Relaxed structures from a DFT study of an O vacancy near the interface of amorphous Al2O3 on bixbyite In2O3(001)

They can include metastable forms and reference structures, such as a clean host or a free molecule. Learned potentials proposed many of the starting structures, and made any amorphous part.

A reaction's end (Al44HIn48O137, charge +1), relaxed in r2SCAN:
230
Lattice="10.1571 0 0 0 10.1571 0 0 0 26.5713" pbc="T T T"
O 6.5 4.03 0.123
O 1.985 4.532 0.26
O 3.894 9.482 0.339
In 2.696 7.773 0.922
In 0.1 4.982 1.037
In 0.228 9.833 1.036
In 7.897 2.702 1.093
In 7.608 7.763 1.109
In 5.308 0.585 1.225
In 2.725 2.797 1.218
In 5.355 5.435 1.239
O 9.335 1.244 2.072
O 1.21 6.439 2.13
O 6.324 9.108 2.112
O 4.216 4.047 2.25
O 4.017 6.801 2.319
O 9.083 8.661 2.448
O 1.731 9.168 2.395
O 3.683 1.344 2.539
O 8.774 4.143 2.458
O 6.807 6.349 2.501
O 6.527 1.748 2.61
O 1.411 3.629 2.684
In 7.843 0.124 3.291
In 2.668 5.254 3.294
In 9.997 2.675 3.641
In 0.489 7.767 3.623
In 5.529 7.78 3.627
In 4.946 2.672 3.746
In 2.672 0.146 3.96
In 7.831 5.245 4.015
O 8.761 1.273 4.842
O 1.355 1.695 4.817
O 6.476 3.705 4.784
O 9.124 6.818 4.797
O 4.014 8.72 4.752
O 6.803 9.209 4.836
O 1.744 6.343 4.875
O 3.687 4.14 4.957
O 9.244 4.034 5.245
O 6.336 6.477 5.202
O 1.253 9.106 5.198
O 4.107 1.334 5.27
In 0.138 0.489 6.196
In 2.671 2.685 6.174
In 7.803 2.701 6.175
In 5.269 4.957 6.165
In 0.166 5.59 6.211
In 2.676 7.763 6.184
In 7.766 7.801 6.184
In 5.235 9.962 6.184
O 6.363 1.376 7.138
O 1.343 4.06 7.229
O 4.087 6.361 7.229
O 9.17 9.136 7.184
O 6.79 4.174 7.503
O 8.725 6.369 7.543
O 3.627 9.167 7.537
O 1.692 1.29 7.574
O 9.096 1.741 7.641
O 1.318 6.848 7.647
O 6.398 8.759 7.611
In 7.725 0.179 8.405
In 2.62 5.335 8.486
In 5.624 2.768 8.671
In 0.464 2.712 8.765
In 4.865 7.816 8.755
In 9.905 7.797 8.76
In 2.561 0.076 9.054
H 3.283 2.576 9.083
In 7.758 5.279 9.089
O 3.793 1.952 9.636
O 6.395 6.847 9.85
O 6.639 1.296 9.93
O 9.089 3.672 9.87
O 1.284 8.732 9.914
O 8.679 9.241 9.949
O 1.705 4.121 10.004
O 3.612 6.474 9.983
O 6.359 4.081 10.277
O 9.173 6.448 10.334
O 4.047 9.292 10.313
O 1.236 1.355 10.362
In 7.75 2.725 11.283
In 0.102 4.895 11.327
In 5.226 5.609 11.284
In 7.717 7.787 11.306
In 2.671 7.865 11.346
In 0.084 10.003 11.327
In 5.213 0.501 11.404
In 2.579 2.671 11.456
O 4.102 4.026 12.151
O 1.217 6.446 12.345
O 6.282 9.111 12.269
O 9.139 1.38 12.375
O 6.404 1.818 12.642
O 8.717 4.121 12.646
O 6.78 6.354 12.613
O 4.02 6.886 12.69
O 9.085 8.767 12.66
O 1.663 9.217 12.677
O 3.63 1.294 12.787
O 1.302 3.676 12.797
In 2.714 5.294 13.393
In 7.671 0.124 13.471
In 0.389 7.737 13.83
In 4.918 2.754 13.877
In 9.943 2.728 13.954
In 5.507 7.731 13.965
In 7.851 5.315 14.17
In 2.549 0.062 14.313
O 3.778 4.232 14.803
O 8.898 6.989 14.881
O 6.967 8.958 14.914
O 4.154 9.043 14.994
O 1.05 1.417 15.079
O 6.699 3.571 15.095
O 8.67 1.135 15.21
O 5.797 1.232 15.19
O 2.135 6.304 15.245
O 6.078 6.132 15.268
O 9.316 4.176 15.352
O 1.099 8.912 15.454
Al 7.236 2.003 15.8
Al 8.002 8.079 15.976
Al 4.78 0.13 16.093
Al 10.137 0.177 16.112
O 3.337 1.165 16.236
Al 6.038 4.74 16.292
Al 3.05 4.924 16.29
O 1.587 3.875 16.413
Al 1.915 2.1 16.732
Al 0.042 4.776 16.738
Al 1.68 7.301 16.685
O 9.136 9.07 16.941
O 4.623 4.084 17.113
O 0.113 6.51 17.201
O 7.475 4.869 17.406
O 7.065 7.59 17.369
O 0.636 1.083 17.537
O 7.293 2.061 17.557
O 2.856 6.119 17.638
O 5.578 9.89 17.584
O 1.471 8.508 18.028
O 9.769 3.934 18.33
Al 8.008 3.456 18.433
Al 7.601 6.313 18.42
Al 9.874 8.136 18.378
O 2.455 2.781 18.462
Al 4.176 3.201 18.567
Al 5.86 8.289 18.588
Al 6.512 0.808 18.72
O 4.146 7.993 18.979
Al 0.766 0.706 19.28
O 5.014 1.809 19.373
Al 1.105 3.589 19.365
Al 3.374 6.224 19.399
O 6.214 6.592 19.409
Al 2.606 8.717 19.362
O 8.913 6.95 19.458
O 6.823 9.405 19.604
O 9.751 9.537 19.616
O 6.934 3.912 19.726
O 4.295 4.567 19.657
O 2.468 0.272 19.763
O 7.726 1.451 20.025
O 0.315 2.192 20.177
O 1.894 4.87 20.274
O 2.111 7.319 20.297
Al 5.952 5.315 20.606
Al 8.244 9.837 20.661
Al 3.947 1.016 20.772
Al 6.505 2.568 20.918
O 4.3 6.265 21.217
Al 8.581 6.785 21.264
Al 3.702 4.247 21.426
O 3.117 2.482 21.51
Al 9.287 2.272 21.575
Al 1.673 6.169 21.643
O 5.555 1.223 21.728
O 7.321 5.678 21.741
O 5.461 3.945 21.792
O 7.912 8.374 21.797
O 3.755 9.498 21.767
O 9.181 0.541 22.016
O 10.066 6.117 22.008
O 7.779 2.952 22.101
Al 4.006 7.724 22.194
O 0.172 3.391 22.516
O 2.521 4.68 22.716
Al 1.853 2.858 22.82
O 1.509 0.975 22.936
O 2.415 7.357 22.859
Al 6.954 4.238 23.081
Al 2.951 -0.001 23.197
Al 6.959 8.297 23.338
Al 0.024 0.078 23.391
Al 9.97 4.956 23.405
Al 5.749 1.19 23.473
O 5.236 7.743 23.489
O 0.129 8.573 23.943
O 6.918 10.024 23.974
O 4.127 0.926 24.117
O 6.186 2.732 24.16
O 8.446 4.669 24.17
O 6.137 5.392 24.167
O 7.966 7.375 24.428
Al 1.773 7.712 24.532
O 1.695 3.144 24.604
O 0.868 5.877 24.566
O 2.51 9.36 24.654
O 9.516 1.057 24.776
Al 4.851 6.373 24.881
Al 2.352 4.871 25.133
O 4.134 4.6 25.321
Al 7.506 5.797 25.252
Al 7.947 0.358 25.362
O 3.155 6.824 25.44
Al 9.468 7.772 25.378
Al 0.494 2.251 25.564
Al 5.294 3.282 25.566
Al 3.249 0.481 25.74
O 6.041 6.746 26.283
O 0.893 8.076 26.318
O 8.63 9.151 26.292
O 4.245 2.02 26.427
O 1.616 1.175 26.526
O 6.97 1.178 26.51
O 9.618 3.232 26.544
O 8.81 6.343 26.531

A reaction's end (Al44HIn48O137, charge +1), relaxed in r2SCAN:
230
Lattice="10.1571 0 0 0 10.1571 0 0 0 26.5713" pbc="T T T"
O 6.5 4.024 0.134
O 1.991 4.539 0.258
O 3.898 9.484 0.341
In 2.701 7.773 0.916
In 0.102 4.986 1.026
In 0.234 9.831 1.032
In 7.904 2.703 1.093
In 7.614 7.761 1.102
In 5.315 0.59 1.22
In 2.729 2.801 1.212
In 5.356 5.436 1.237
O 9.344 1.245 2.07
O 1.206 6.439 2.134
O 6.334 9.114 2.103
O 4.216 4.053 2.261
O 4.02 6.804 2.321
O 9.09 8.658 2.448
O 1.737 9.167 2.397
O 3.687 1.343 2.538
O 8.783 4.143 2.463
O 6.814 6.35 2.496
O 6.534 1.749 2.615
O 1.416 3.627 2.68
In 7.856 0.124 3.284
In 2.658 5.258 3.287
In 10.009 2.677 3.641
In 0.497 7.772 3.628
In 5.537 7.804 3.613
In 4.945 2.663 3.741
In 2.678 0.143 3.959
In 7.848 5.258 4.013
O 8.779 1.274 4.83
O 1.365 1.696 4.821
O 6.464 3.717 4.789
O 9.135 6.823 4.81
O 4.023 8.723 4.758
O 6.816 9.223 4.834
O 1.761 6.353 4.881
O 3.662 4.116 4.956
O 6.349 6.513 5.173
O 1.26 9.112 5.201
O 4.116 1.331 5.269
O 9.248 4.042 5.257
In 7.806 2.674 6.149
In 5.223 5.021 6.059
In 0.159 0.502 6.21
In 2.686 2.651 6.198
In 0.186 5.598 6.224
In 2.682 7.785 6.204
In 7.785 7.822 6.199
In 5.252 9.968 6.194
O 6.362 1.418 7.138
O 1.405 4.065 7.224
O 4.086 6.336 7.234
O 9.175 9.173 7.187
O 6.976 4.454 7.345
O 3.643 9.182 7.548
O 1.723 1.283 7.589
O 9.118 1.779 7.621
O 8.781 6.42 7.571
O 6.408 8.766 7.612
O 1.337 6.86 7.651
H 6.331 4.012 7.919
In 7.727 0.223 8.415
In 2.605 5.341 8.515
In 5.215 2.572 8.792
In 0.494 2.714 8.78
In 4.875 7.809 8.773
In 9.931 7.844 8.774
In 2.609 0.107 9.124
In 7.839 5.352 9.164
O 6.638 1.285 9.912
O 9.094 3.698 9.858
O 6.423 6.856 9.853
O 1.301 8.75 9.923
O 8.683 9.256 9.946
O 3.852 1.643 10.035
O 1.692 4.133 10.005
O 3.634 6.411 9.982
O 6.332 4.077 10.134
O 4.068 9.129 10.327
O 1.167 1.368 10.359
O 9.218 6.492 10.377
In 7.708 2.719 11.23
In 5.243 5.582 11.276
In 7.703 7.826 11.322
In 0.075 10.011 11.345
In 5.129 0.503 11.394
In 2.594 2.655 11.429
In 0.107 4.884 11.35
In 2.669 7.829 11.351
O 4.114 4.018 12.151
O 6.25 9.132 12.271
O 9.105 1.387 12.367
O 1.222 6.433 12.358
O 6.373 1.833 12.618
O 8.691 4.111 12.62
O 6.784 6.352 12.595
O 4.025 6.861 12.691
O 9.068 8.785 12.673
O 1.658 9.203 12.678
O 1.304 3.659 12.783
O 3.586 1.298 12.888
In 2.721 5.275 13.395
In 7.626 0.152 13.466
In 0.381 7.74 13.825
In 4.902 2.737 13.885
In 9.932 2.714 13.936
In 5.493 7.732 13.963
In 7.847 5.308 14.158
In 2.54 0.055 14.326
O 3.788 4.235 14.813
O 8.897 6.982 14.876
O 6.963 8.951 14.903
O 4.143 9.026 15.02
O 1.039 1.417 15.089
O 6.699 3.564 15.098
O 8.663 1.134 15.209
O 5.802 1.218 15.191
O 2.135 6.297 15.248
O 9.324 4.176 15.333
O 6.085 6.13 15.257
O 1.091 8.907 15.457
Al 7.233 2 15.804
Al 7.996 8.076 15.966
Al 4.774 0.125 16.099
Al 10.127 0.18 16.112
O 3.338 1.163 16.259
Al 6.033 4.738 16.282
Al 3.049 4.927 16.292
O 1.588 3.874 16.418
Al 1.91 2.097 16.733
Al 0.043 4.777 16.726
Al 1.679 7.303 16.679
O 9.128 9.068 16.938
O 4.625 4.087 17.119
O 0.112 6.51 17.199
O 7.473 4.868 17.4
O 7.061 7.589 17.364
O 0.629 1.082 17.542
O 7.295 2.06 17.563
O 2.858 6.122 17.642
O 5.58 9.891 17.588
O 1.468 8.507 18.028
O 9.768 3.936 18.325
Al 8.008 3.461 18.428
Al 7.598 6.313 18.412
Al 9.87 8.136 18.371
O 2.453 2.78 18.469
Al 4.173 3.199 18.566
Al 5.862 8.291 18.584
Al 6.514 0.807 18.722
O 4.149 7.998 18.983
Al 0.765 0.706 19.281
O 5.016 1.811 19.379
Al 1.102 3.59 19.364
Al 3.392 6.232 19.394
O 6.212 6.589 19.406
Al 2.603 8.717 19.357
O 8.91 6.949 19.455
O 6.825 9.402 19.605
O 9.751 9.534 19.618
O 6.938 3.911 19.727
O 4.294 4.567 19.659
O 2.466 0.269 19.769
O 7.727 1.447 20.032
O 0.313 2.193 20.178
O 1.893 4.856 20.294
O 2.117 7.315 20.295
Al 5.953 5.312 20.603
Al 8.245 9.836 20.66
Al 3.946 1.016 20.771
Al 6.504 2.566 20.916
O 4.304 6.266 21.218
Al 8.58 6.783 21.258
Al 3.697 4.248 21.425
O 3.117 2.479 21.516
Al 9.285 2.272 21.572
Al 1.674 6.169 21.638
O 5.554 1.223 21.731
O 7.321 5.679 21.742
O 5.46 3.945 21.793
O 7.914 8.373 21.798
O 3.758 9.498 21.772
O 9.182 0.54 22.019
O 10.066 6.119 22.007
O 7.777 2.951 22.103
Al 4.008 7.724 22.191
O 0.172 3.388 22.521
O 2.527 4.679 22.733
Al 1.854 2.857 22.822
O 1.511 0.975 22.943
O 2.417 7.355 22.858
Al 6.954 4.24 23.077
Al 2.955 0.001 23.198
Al 6.96 8.298 23.335
Al 0.026 0.078 23.39
Al 9.971 4.957 23.402
Al 5.752 1.191 23.473
O 5.237 7.742 23.49
O 0.134 8.573 23.945
O 6.919 10.024 23.977
O 4.13 0.927 24.123
O 6.191 2.731 24.164
O 8.448 4.67 24.169
O 6.138 5.388 24.171
O 7.968 7.379 24.429
Al 1.777 7.712 24.527
O 1.699 3.142 24.609
O 0.867 5.879 24.568
O 2.514 9.358 24.656
O 9.519 1.054 24.779
Al 4.854 6.376 24.88
Al 2.356 4.869 25.123
Al 7.511 5.8 25.245
O 4.138 4.604 25.331
Al 7.95 0.356 25.361
O 3.159 6.827 25.44
Al 9.474 7.771 25.374
Al 0.496 2.249 25.562
Al 5.298 3.286 25.566
Al 3.252 0.48 25.739
O 6.046 6.747 26.284
O 0.896 8.077 26.322
O 8.635 9.149 26.292
O 4.25 2.022 26.43
O 1.621 1.175 26.529
O 6.979 1.176 26.515
O 9.623 3.233 26.546
O 8.815 6.341 26.529

A reaction's end (Al44HIn48O137, charge +1), relaxed in r2SCAN:
230
Lattice="10.1571 0 0 0 10.1571 0 0 0 26.5713" pbc="T T T"
O 6.517 4.021 0.122
O 1.989 4.541 0.238
O 3.9 9.466 0.324
In 2.703 7.76 0.908
In 0.108 4.975 1.015
In 0.232 9.826 1.023
In 7.911 2.687 1.089
In 7.602 7.755 1.098
In 5.319 0.565 1.201
In 2.73 2.805 1.19
In 5.359 5.422 1.228
O 9.349 1.233 2.078
O 1.215 6.42 2.141
O 6.32 9.093 2.115
O 4.223 4.038 2.245
O 4.021 6.791 2.315
O 8.803 4.13 2.447
O 9.079 8.652 2.436
O 1.737 9.158 2.385
O 3.682 1.333 2.506
O 6.812 6.336 2.498
O 6.535 1.718 2.588
O 1.429 3.62 2.678
In 7.851 0.113 3.294
In 2.677 5.247 3.298
In 10.021 2.666 3.649
In 0.481 7.761 3.594
In 5.526 7.766 3.626
In 4.949 2.633 3.706
In 2.664 0.172 3.934
In 7.874 5.241 3.987
O 6.535 3.648 4.704
O 8.767 1.269 4.84
O 9.149 6.807 4.798
O 3.997 8.698 4.77
O 6.811 9.175 4.835
O 1.386 1.722 4.85
O 3.699 4.119 4.949
O 1.791 6.366 4.905
O 1.199 9.149 5.144
O 4.129 1.3 5.238
O 6.343 6.458 5.197
O 9.255 4.026 5.251
In 5.354 4.837 6.031
In 0.139 0.519 6.212
In 7.805 2.683 6.197
In 0.193 5.567 6.209
In 7.783 7.782 6.2
In 2.558 7.904 6.17
In 5.255 9.938 6.183
In 2.743 2.651 6.253
O 6.357 1.352 7.134
O 9.189 9.126 7.18
O 1.379 4.066 7.258
O 6.742 4.125 7.507
O 8.765 6.347 7.546
O 1.712 1.254 7.588
O 9.122 1.746 7.635
O 4.407 6.041 7.553
O 1.379 6.866 7.635
O 6.41 8.747 7.624
O 3.635 9.102 7.559
H 4.955 5.615 8.239
In 7.746 0.191 8.41
In 2.518 5.34 8.595
In 5.479 2.689 8.719
In 0.484 2.696 8.793
In 9.917 7.808 8.784
In 4.9 7.939 8.894
In 2.63 0.165 9.135
In 7.763 5.243 9.083
O 6.726 1.31 9.911
O 3.943 1.766 9.929
O 9.085 3.673 9.864
O 6.397 6.826 9.851
O 1.299 8.757 9.909
O 8.687 9.229 9.944
O 1.655 4.133 10.048
O 3.601 6.466 10.004
O 6.32 4.086 10.252
O 9.17 6.445 10.33
O 1.21 1.371 10.371
O 4.04 9.217 10.371
In 7.736 2.728 11.269
In 5.233 5.605 11.325
In 7.708 7.803 11.313
In 0.078 10.012 11.336
In 5.165 0.588 11.362
In 2.635 2.676 11.408
In 0.076 4.892 11.362
In 2.643 7.855 11.374
O 4.103 4.046 12.18
O 6.255 9.157 12.23
O 9.129 1.387 12.376
O 1.197 6.446 12.366
O 6.388 1.85 12.64
O 6.781 6.377 12.622
O 8.695 4.123 12.651
O 4.008 6.884 12.708
O 9.069 8.777 12.663
O 1.646 9.224 12.688
O 1.31 3.66 12.782
O 3.6 1.318 12.869
In 2.698 5.282 13.407
In 7.635 0.149 13.451
In 0.374 7.754 13.84
In 9.948 2.727 13.948
In 4.9 2.754 13.898
In 5.49 7.753 13.964
In 7.846 5.321 14.182
In 2.544 0.079 14.322
O 3.788 4.255 14.824
O 8.893 6.995 14.894
O 6.961 8.966 14.897
O 4.14 9.047 15.021
O 1.045 1.429 15.1
O 6.698 3.578 15.104
O 8.665 1.139 15.207
O 5.797 1.236 15.201
O 9.327 4.184 15.35
O 6.077 6.146 15.269
O 2.124 6.308 15.257
O 1.093 8.922 15.464
Al 7.236 2.009 15.803
Al 7.988 8.094 15.97
Al 4.77 0.143 16.104
Al 10.126 0.19 16.116
O 3.337 1.181 16.267
Al 6.026 4.748 16.288
Al 3.05 4.941 16.302
O 1.591 3.887 16.433
Al 1.908 2.108 16.745
Al 0.046 4.788 16.742
Al 1.681 7.319 16.686
O 9.125 9.079 16.942
O 4.623 4.094 17.127
O 0.118 6.521 17.213
O 7.471 4.877 17.402
O 7.056 7.603 17.368
O 0.624 1.092 17.548
O 7.299 2.067 17.562
O 2.873 6.143 17.647
O 5.583 9.902 17.588
O 1.464 8.522 18.032
O 9.768 3.947 18.34
Al 8.007 3.47 18.43
Al 7.586 6.32 18.413
Al 9.866 8.137 18.372
O 2.448 2.785 18.48
Al 4.169 3.205 18.571
Al 5.86 8.306 18.582
Al 6.517 0.816 18.722
O 4.149 8.024 18.989
Al 0.758 0.707 19.285
O 5.013 1.817 19.38
Al 1.097 3.588 19.381
Al 3.436 6.263 19.391
O 6.19 6.588 19.396
Al 2.594 8.723 19.366
O 8.897 6.953 19.456
O 6.822 9.408 19.607
O 9.747 9.533 19.623
O 6.929 3.915 19.724
O 4.285 4.576 19.661
O 2.459 0.274 19.776
O 7.723 1.451 20.032
O 0.305 2.189 20.185
O 1.887 4.826 20.345
O 2.116 7.299 20.28
Al 5.947 5.312 20.604
Al 8.24 9.838 20.663
Al 3.944 1.017 20.771
Al 6.498 2.568 20.914
O 4.307 6.277 21.215
Al 8.575 6.784 21.258
Al 3.68 4.248 21.425
O 3.115 2.476 21.52
Al 9.282 2.271 21.579
Al 1.668 6.17 21.634
O 5.552 1.221 21.728
O 7.314 5.682 21.739
O 5.451 3.946 21.79
O 7.91 8.372 21.799
O 3.755 9.494 21.767
O 9.173 0.539 22.023
O 10.06 6.118 22.004
O 7.774 2.956 22.098
Al 4.008 7.725 22.197
O 0.172 3.385 22.529
Al 1.854 2.849 22.826
O 2.545 4.675 22.771
O 2.409 7.356 22.848
O 1.505 0.966 22.934
Al 6.945 4.237 23.074
Al 2.949 10.152 23.192
Al 6.958 8.29 23.336
Al 0.023 0.067 23.386
Al 9.962 4.956 23.399
Al 5.748 1.183 23.47
O 5.234 7.739 23.495
O 0.127 8.563 23.942
O 6.916 10.016 23.972
O 4.127 0.915 24.116
O 6.186 2.726 24.156
O 8.441 4.663 24.166
O 6.133 5.385 24.168
O 7.963 7.367 24.429
Al 1.77 7.704 24.521
O 1.708 3.121 24.611
O 0.86 5.874 24.562
O 2.505 9.353 24.649
O 9.52 1.042 24.775
Al 4.853 6.372 24.88
Al 2.362 4.859 25.096
Al 7.506 5.786 25.249
Al 7.951 0.345 25.353
O 4.146 4.599 25.351
O 3.156 6.82 25.423
Al 9.47 7.757 25.373
Al 0.498 2.235 25.556
Al 5.305 3.276 25.566
Al 3.25 0.471 25.732
O 6.044 6.743 26.283
O 0.894 8.064 26.32
O 8.632 9.139 26.288
O 4.254 2.01 26.42
O 1.621 1.163 26.524
O 6.98 1.169 26.501
O 9.626 3.217 26.537
O 8.811 6.332 26.529

A reaction's end (Al44HIn48O137, charge +1), relaxed in r2SCAN:
230
Lattice="10.1571 0 0 0 10.1571 0 0 0 26.5713" pbc="T T T"
O 6.483 4.016 0.145
O 1.975 4.529 0.265
O 3.883 9.48 0.349
In 2.685 7.769 0.923
In 0.089 4.981 1.039
In 0.217 9.832 1.042
In 7.887 2.696 1.102
In 7.598 7.76 1.113
In 5.299 0.583 1.232
In 2.711 2.795 1.228
In 5.339 5.43 1.241
O 9.323 1.242 2.087
O 1.198 6.433 2.138
O 6.315 9.106 2.119
O 4.201 4.047 2.272
O 4.005 6.797 2.327
O 1.721 9.165 2.401
O 8.765 4.14 2.47
O 6.793 6.344 2.508
O 9.072 8.659 2.457
O 3.672 1.341 2.552
O 6.513 1.744 2.623
O 1.399 3.625 2.702
In 7.833 0.123 3.305
In 2.656 5.25 3.304
In 0.48 7.765 3.627
In 5.52 7.781 3.63
In 9.974 2.674 3.657
In 4.932 2.664 3.759
In 2.661 0.14 3.967
In 7.819 5.241 4.021
O 1.336 1.687 4.817
O 6.462 3.701 4.8
O 9.116 6.814 4.797
O 4.004 8.713 4.758
O 6.79 9.205 4.846
O 8.736 1.277 4.861
O 1.74 6.343 4.881
O 3.68 4.126 4.986
O 6.328 6.477 5.207
O 1.245 9.104 5.202
O 4.093 1.332 5.288
O 9.214 4.03 5.271
In 0.137 0.488 6.208
In 2.648 2.673 6.18
In 7.765 2.696 6.216
In 5.266 4.958 6.162
In 0.153 5.586 6.21
In 2.666 7.769 6.198
In 7.762 7.795 6.195
In 5.226 9.951 6.202
O 6.325 1.366 7.176
O 1.354 4.066 7.215
O 4.061 6.317 7.238
O 9.169 9.127 7.178
O 6.685 4.131 7.545
O 8.709 6.343 7.541
O 3.631 9.159 7.541
O 1.721 1.288 7.571
O 9.11 1.741 7.63
O 1.294 6.853 7.632
O 6.397 8.741 7.618
H 4.034 3.454 7.716
In 7.741 0.17 8.406
In 2.568 5.352 8.495
In 0.492 2.698 8.77
In 5.56 2.683 8.785
In 4.859 7.793 8.77
In 9.91 7.797 8.777
In 2.659 0.15 9.104
In 7.74 5.251 9.09
O 9.098 3.672 9.848
O 6.399 6.824 9.843
O 6.774 1.286 9.936
O 3.991 1.752 9.899
O 1.312 8.755 9.888
O 8.701 9.221 9.939
O 1.7 4.132 9.978
O 3.614 6.409 9.977
O 1.241 1.363 10.347
O 6.346 4.062 10.286
O 9.171 6.437 10.325
O 4.075 9.168 10.314
In 5.175 0.54 11.342
In 7.773 2.715 11.285
In 0.11 4.887 11.319
In 5.24 5.607 11.302
In 2.67 7.845 11.332
In 7.711 7.799 11.3
In 0.105 10.002 11.32
In 2.663 2.676 11.365
O 4.119 4.037 12.159
O 6.267 9.139 12.235
O 1.218 6.439 12.336
O 9.16 1.377 12.371
O 6.402 1.825 12.629
O 8.729 4.123 12.636
O 6.791 6.365 12.609
O 9.084 8.772 12.647
O 1.33 3.653 12.739
O 4.019 6.878 12.687
O 1.668 9.207 12.668
O 3.612 1.304 12.834
In 7.654 0.138 13.446
In 2.712 5.275 13.385
In 0.389 7.742 13.817
In 4.912 2.739 13.875
In 9.975 2.729 13.932
In 5.501 7.745 13.952
In 7.858 5.313 14.165
In 2.554 0.07 14.301
O 3.79 4.238 14.804
O 8.904 6.989 14.875
O 6.971 8.959 14.892
O 4.151 9.041 15.004
O 1.056 1.421 15.082
O 6.707 3.572 15.09
O 8.675 1.133 15.199
O 5.803 1.232 15.194
O 2.131 6.299 15.239
O 9.336 4.176 15.335
O 6.085 6.139 15.255
O 1.1 8.914 15.447
Al 7.245 2.003 15.793
Al 7.999 8.082 15.962
Al 4.778 0.135 16.094
Al 10.134 0.182 16.103
O 3.343 1.171 16.253
Al 6.034 4.742 16.275
Al 3.054 4.931 16.285
O 1.595 3.877 16.416
Al 1.916 2.1 16.732
Al 0.05 4.78 16.73
Al 1.68 7.31 16.672
O 9.134 9.071 16.932
O 4.627 4.09 17.114
O 0.117 6.513 17.199
O 7.473 4.873 17.396
O 7.063 7.597 17.361
O 0.632 1.085 17.536
O 7.301 2.062 17.556
O 2.865 6.13 17.633
O 5.582 9.896 17.583
O 1.468 8.512 18.023
O 9.77 3.94 18.326
Al 8.007 3.466 18.424
Al 7.594 6.316 18.409
Al 9.87 8.136 18.367
O 2.454 2.782 18.469
Al 4.174 3.204 18.562
Al 5.861 8.298 18.579
Al 6.516 0.813 18.718
O 4.148 8.007 18.98
Al 0.761 0.707 19.276
O 5.016 1.816 19.378
Al 1.101 3.588 19.366
Al 3.401 6.243 19.388
O 6.205 6.591 19.399
Al 2.599 8.719 19.356
O 8.905 6.951 19.453
O 6.824 9.406 19.602
O 9.748 9.535 19.614
O 6.935 3.914 19.724
O 4.291 4.572 19.654
O 2.463 0.271 19.767
O 7.724 1.45 20.032
O 0.308 2.192 20.176
O 1.891 4.849 20.303
O 2.113 7.312 20.287
Al 5.948 5.314 20.601
Al 8.242 9.837 20.66
Al 3.941 1.018 20.771
Al 6.497 2.568 20.914
O 4.3 6.272 21.214
Al 8.574 6.785 21.257
Al 3.685 4.248 21.42
O 3.11 2.479 21.516
Al 9.277 2.272 21.57
Al 1.668 6.17 21.635
O 5.547 1.224 21.732
O 7.313 5.681 21.741
O 5.451 3.947 21.789
O 7.907 8.374 21.799
O 3.75 9.499 21.775
O 9.176 0.541 22.02
O 10.06 6.12 22.006
O 7.768 2.952 22.105
Al 4.001 7.726 22.195
O 0.164 3.389 22.519
O 2.525 4.678 22.738
Al 1.846 2.858 22.824
O 1.503 0.976 22.948
O 2.408 7.356 22.856
Al 6.943 4.24 23.079
Al 2.947 0.002 23.202
Al 6.952 8.299 23.336
Al 0.016 0.08 23.394
Al 9.963 4.958 23.402
Al 5.742 1.191 23.475
O 5.229 7.742 23.494
O 0.124 8.575 23.95
O 6.91 10.024 23.978
O 4.121 0.927 24.128
O 6.178 2.732 24.168
O 8.44 4.673 24.17
O 6.128 5.389 24.174
O 7.958 7.381 24.433
Al 1.767 7.71 24.529
O 1.685 3.141 24.612
O 0.859 5.878 24.57
O 2.506 9.356 24.659
O 9.507 1.055 24.784
Al 4.844 6.374 24.885
Al 2.345 4.866 25.131
Al 7.502 5.803 25.247
O 4.129 4.601 25.342
Al 7.937 0.355 25.366
O 3.147 6.824 25.443
Al 9.463 7.773 25.382
Al 0.484 2.249 25.569
Al 5.284 3.277 25.574
Al 3.24 0.477 25.746
O 6.035 6.743 26.29
O 0.885 8.077 26.327
O 8.622 9.149 26.3
O 4.233 2.017 26.44
O 1.605 1.173 26.536
O 6.962 1.171 26.52
O 8.802 6.341 26.536
O 9.608 3.228 26.556
